Relaxed structures from a DFT study of the Al-rich antiphase boundary on (1 1 1) with displacement vector 1/2[1 -1 1] in CsCl-type ScAl

They can include metastable forms and reference structures, such as a clean host or a free molecule. Learned potentials proposed many of the starting structures, and made any amorphous part.

The faulted cell (Al20Sc18), relaxed in r2SCAN:
38
Lattice="4.7664 0 0.0001 2.3832 4.1278 0.0007 2.3837 1.3815 37.7081" pbc="T T T"
Sc 0 0 0
Al 4.766 2.752 0.961
Sc 2.383 1.377 1.943
Al 7.149 4.129 2.93
Sc 4.766 2.753 3.85
Al 2.383 1.377 4.896
Sc 7.15 4.13 5.878
Al 4.767 2.754 6.786
Sc 2.383 1.379 7.908
Al 7.15 4.131 9.2
Al 4.767 2.755 9.654
Sc 2.384 1.379 10.947
Al 7.15 4.131 12.068
Sc 4.767 2.756 12.977
Al 2.384 1.38 13.958
Sc 7.15 4.132 15.004
Al 4.767 2.756 15.924
Sc 2.384 1.381 16.911
Al 7.15 4.133 17.893
Sc 4.767 2.758 18.854
Al 2.384 1.382 19.814
Sc 7.15 4.134 20.797
Al 4.767 2.759 21.784
Sc 2.383 1.383 22.704
Al 7.15 4.135 23.75
Sc 4.767 2.759 24.731
Al 2.384 1.384 25.639
Sc 7.15 4.136 26.761
Al 4.767 2.76 28.054
Al 2.384 1.384 28.508
Sc 7.15 4.136 29.8
Al 4.767 2.761 30.922
Sc 2.384 1.385 31.83
Al 7.151 4.138 32.812
Sc 4.768 2.762 33.858
Al 2.385 1.386 34.777
Sc 7.151 4.138 35.765
Al 4.768 2.763 36.747
